Relaxed crystal structures

HgGa2S2 (P-3m1), relaxed in r2SCAN+rVV10:
{"group": "P-3m1", "cell": {"a": 3.526, "c": 9.647}, "sites": [["Hg", "1a", 0, 0, 0], ["Ga", "2d", "1/3", "2/3", 0.2216], ["S", "2d", "1/3", "2/3", 0.6595]]}

HgGa2S2 (P63/mmc), relaxed in r2SCAN+rVV10:
{"group": "P6_3/mmc", "cell": {"a": 3.558, "c": 21.468}, "sites": [["Hg", "2a", 0, 0, 0], ["Ga", "4f", "1/3", "2/3", 0.1933], ["S", "4f", "2/3", "1/3", 0.1427]]}

HgGa2S2 (P3m1), relaxed in r2SCAN+rVV10:
{"group": "P3m1", "cell": {"a": 3.612, "c": 10.283}, "sites": [["S", "1b", "1/3", "2/3", 0], ["Ga", "1a", 0, 0, 0.1024], ["Hg", "1a", 0, 0, 0.3443], ["S", "1c", "2/3", "1/3", 0.5206], ["Ga", "1a", 0, 0, 0.6711]]}

HgGa2S2 (P-3m1), relaxed in r2SCAN+rVV10:
{"group": "P-3m1", "cell": {"a": 3.579, "c": 161.164}, "sites": [["S", "2d", "2/3", "1/3", 0.0099], ["Ga", "2d", "1/3", "2/3", 0.0166], ["Ga", "2d", "1/3", "2/3", 0.0317], ["S", "2d", "2/3", "1/3", 0.0384], ["S", "2d", "1/3", "2/3", 0.0582], ["Ga", "2d", "2/3", "1/3", 0.0649], ["Ga", "2d", "2/3", "1/3", 0.08], ["S", "2d", "1/3", "2/3", 0.0867], ["S", "2d", "2/3", "1/3", 0.1065], ["Ga", "2d", "1/3", "2/3", 0.1132], ["Ga", "2d", "1/3", "2/3", 0.1283], ["S", "2d", "2/3", "1/3", 0.135], ["S", "2d", "1/3", "2/3", 0.1548], ["Ga", "2d", "2/3", "1/3", 0.1615], ["Ga", "2d", "2/3", "1/3", 0.1766], ["S", "2d", "1/3", "2/3", 0.1833], ["S", "2d", "2/3", "1/3", 0.2031], ["Ga", "2d", "1/3", "2/3", 0.2098], ["Ga", "2d", "1/3", "2/3", 0.2249], ["S", "2d", "2/3", "1/3", 0.2315], ["S", "2d", "1/3", "2/3", 0.2514], ["Ga", "2d", "2/3", "1/3", 0.2581], ["Ga", "2d", "2/3", "1/3", 0.2732], ["S", "2d", "1/3", "2/3", 0.2798], ["S", "2d", "2/3", "1/3", 0.2997], ["Ga", "2d", "1/3", "2/3", 0.3063], ["Ga", "2d", "1/3", "2/3", 0.3215], ["S", "2d", "2/3", "1/3", 0.3281], ["S", "2d", "1/3", "2/3", 0.348], ["Ga", "2d", "2/3", "1/3", 0.3546], ["Ga", "2d", "2/3", "1/3", 0.3697], ["S", "2d", "1/3", "2/3", 0.3764], ["Hg", "2c", 0, 0, 0.3952], ["Hg", "2d", "2/3", "1/3", 0.4104], ["Hg", "2d", "1/3", "2/3", 0.4247], ["Hg", "2c", 0, 0, 0.4386], ["Hg", "2d", "2/3", "1/3", 0.4523], ["Hg", "2d", "1/3", "2/3", 0.4659], ["Hg", "2c", 0, 0, 0.4795], ["Hg", "2d", "2/3", "1/3", 0.4932]]}

HgGa2S2 (Pnnm), relaxed in r2SCAN+rVV10:
{"group": "Pnnm", "cell": {"a": 5.007, "b": 12.338, "c": 3.587}, "sites": [["Hg", "2a", 0, 0, 0], ["Ga", "4g", 0.3163, 0.159, 0], ["S", "4g", 0.117, 0.3324, 0]]}

HgGa2S2 (Pbca), relaxed in r2SCAN+rVV10:
{"group": "Pbca", "cell": {"a": 13.249, "b": 6.131, "c": 5.857}, "sites": [["Hg", "4a", 0, 0, 0], ["Ga", "8c", 0.1645, 0.0743, 0.2011], ["S", "8c", 0.1757, 0.0478, 0.6001]]}

HgGa2S2 (C2/m), relaxed in r2SCAN+rVV10:
{"group": "C2/m", "cell": {"a": 15.085, "b": 3.59, "c": 5.075, "beta": 124.27}, "sites": [["Hg", "2a", 0, 0, 0], ["Ga", "4i", 0.1458, 0, 0.8986], ["S", "4i", 0.3292, 0, 0.3535]]}

HgGa2S2 (R-3m), relaxed in r2SCAN+rVV10:
{"group": "R-3m", "cell": {"a": 3.57, "c": 248.643}, "sites": [["Hg", "6c", 0, 0, 0.1312], ["Hg", "6c", 0, 0, 0.1516], ["Hg", "6c", 0, 0, 0.1717], ["Hg", "6c", 0, 0, 0.1918], ["Ga", "6c", 0, 0, 0.0107], ["Ga", "6c", 0, 0, 0.0205], ["Ga", "6c", 0, 0, 0.2189], ["Ga", "6c", 0, 0, 0.2287], ["Ga", "6c", 0, 0, 0.2816], ["Ga", "6c", 0, 0, 0.2913], ["Ga", "6c", 0, 0, 0.4066], ["Ga", "6c", 0, 0, 0.4164], ["S", "6c", 0, 0, 0.0377], ["S", "6c", 0, 0, 0.2459], ["S", "6c", 0, 0, 0.2644], ["S", "6c", 0, 0, 0.3397], ["S", "6c", 0, 0, 0.3582], ["S", "6c", 0, 0, 0.3894], ["S", "6c", 0, 0, 0.4336], ["S", "6c", 0, 0, 0.4521]]}
